Relaxed structures: Zn0.75Mg0.25Se/AlP0.875Sb0.125 on AlAs0.5625P0.4375(110)

Each layer is strained to the substrate's lattice, and an alloy is one quasirandom cell.

Bulk AlP0.875Sb0.125, strained in its (110) plane (16 Al, 14 P and 2 Sb atoms), relaxed in r2SCAN+rVV10:
32
Lattice="7.8871 0 0 0 11.154 0 0 0 7.8229" pbc="T T T"
P 1.951 4.228 1.004
P 5.937 4.223 1.002
Al 3.924 5.546 0.98
Al 0.02 5.574 0.998
P 1.949 9.723 1
P 5.945 9.722 1.006
Al 0.011 11.151 0.989
Al 3.944 11.026 1.108
Al 5.933 8.209 2.81
P 0.023 1.438 2.91
P 3.921 1.443 2.891
Al 1.964 2.821 2.91
Al 5.924 2.794 2.933
P 0.025 6.934 2.913
P 3.917 6.933 2.915
Al 1.948 8.326 2.925
Al 3.787 11.15 4.735
Al 0.132 0.122 4.889
P 1.952 4.227 4.862
P 5.939 4.226 4.863
Al 0.002 5.602 4.869
Al 3.944 5.574 4.89
P 1.929 9.716 4.867
Sb 5.935 9.735 4.879
Al 6.056 2.909 6.843
P 0.029 1.437 6.876
Sb 3.932 1.429 6.865
Al 1.846 2.939 6.863
P 0.024 6.936 6.866
P 3.917 6.934 6.868
Al 1.971 8.354 6.855
Al 5.913 8.238 6.984

A superlattice of the two layers (32 Al, 8 Mg, 28 P, 4 Sb, 32 Se and 24 Zn atoms), relaxed in r2SCAN:
128
Lattice="7.8871 0 0 0 11.154 0 0 0 32.1834" pbc="T T T"
Zn 0 0.088 0.869
Zn 3.928 5.641 0.902
Zn 0.016 5.695 0.924
Se 5.947 4.198 1.026
Se 1.926 9.67 0.992
Se 1.941 4.194 1.107
Se 5.964 9.658 1.102
Zn 3.948 11.057 1.068
Se 7.875 1.261 3.049
Zn 5.933 2.719 3.016
Se 3.946 6.914 3.022
Zn 1.949 8.301 3.027
Se 3.953 1.318 3.053
Zn 1.951 2.688 3.072
Se 7.885 6.883 3.062
Zn 5.938 8.306 3.141
Se 5.912 3.945 5.139
Mg 3.953 5.505 5.143
Se 1.935 9.659 5.063
Zn 7.877 11.105 5.138
Se 1.977 3.96 5.166
Mg 7.879 5.484 5.171
Se 5.957 9.615 5.207
Mg 3.957 11.144 5.19
Se 0.001 1.269 7.239
Mg 1.963 8.36 7.246
Se 3.943 1.332 7.332
Zn 1.954 2.721 7.276
Zn 5.933 2.72 7.268
Se 7.852 6.849 7.302
Se 3.981 6.86 7.289
Zn 5.925 8.308 7.287
Se 1.962 4.093 9.314
Se 5.925 4.082 9.317
Zn 3.949 5.509 9.323
Zn 7.881 5.514 9.329
Se 5.917 9.69 9.312
Zn 3.958 11.125 9.338
Zn 7.876 11.129 9.33
Se 1.973 9.738 9.364
Se 3.947 1.353 11.32
Se 0.003 6.898 11.327
Se 3.943 6.909 11.329
Zn 1.965 8.33 11.343
Zn 5.925 8.323 11.338
Se 7.878 1.295 11.385
Zn 1.953 2.729 11.354
Zn 5.929 2.735 11.36
Mg 3.954 5.501 13.448
Mg 7.875 5.5 13.445
Se 1.933 9.649 13.396
Se 5.96 9.606 13.426
Mg 3.96 11.133 13.431
Zn 7.876 11.099 13.443
Se 5.915 3.949 13.478
Se 1.97 3.967 13.463
Se 7.883 1.299 15.542
Se 3.946 1.347 15.58
Se 4.001 6.907 15.587
Se 7.823 6.892 15.584
Mg 1.959 8.422 15.617
Zn 5.921 8.479 15.619
Zn 1.957 2.808 15.651
Zn 5.928 2.827 15.689
P 1.969 4.225 17.493
P 5.912 9.838 17.497
Al 0.001 0.002 17.633
Al 3.944 0.018 17.608
P 5.914 4.212 17.565
Al 0.002 5.515 17.586
Al 3.937 5.527 17.598
P 1.976 9.876 17.627
Al 5.921 8.282 19.276
P 3.924 1.538 19.415
P 0.026 7.002 19.408
P 0.019 1.528 19.47
Al 1.966 2.906 19.451
Al 5.92 2.866 19.517
P 3.914 6.999 19.451
Al 1.958 8.412 19.468
Al 3.785 0.047 21.235
Al 0.132 0.185 21.428
P 1.948 4.314 21.4
P 5.942 4.316 21.421
Al 0 5.696 21.397
Al 3.945 5.653 21.436
P 1.926 9.775 21.424
Sb 5.939 9.786 21.376
P 0.028 1.508 23.408
Sb 3.935 1.492 23.368
Al 1.849 3.008 23.391
Al 6.056 2.98 23.382
P 0.024 7.016 23.399
P 3.918 7.013 23.407
Al 1.971 8.427 23.404
Al 5.913 8.318 23.511
Al 0.01 0.069 25.34
Al 0.018 5.645 25.345
Al 3.926 5.619 25.332
P 1.953 4.297 25.358
P 5.936 4.293 25.359
P 1.95 9.801 25.36
P 5.945 9.797 25.365
Al 3.944 11.103 25.453
P 3.922 1.51 27.244
Al 5.934 8.293 27.183
P 0.022 1.507 27.254
Al 1.966 2.887 27.262
Al 5.923 2.859 27.279
P 0.024 7.008 27.257
P 3.92 7.01 27.259
Al 1.95 8.399 27.274
Al 3.786 0.084 29.107
Al 0.135 0.198 29.233
P 1.956 4.297 29.214
P 5.935 4.296 29.202
Al 3.945 5.642 29.223
Al 0.002 5.663 29.203
P 1.933 9.796 29.209
Sb 5.933 9.819 29.271
Al 6.048 2.915 31.122
Al 1.97 8.351 31.117
P 0.037 1.519 31.2
Al 1.86 2.974 31.184
P 0.028 6.984 31.181
P 3.913 6.979 31.187
Sb 3.928 1.47 31.27
Al 5.913 8.225 31.308
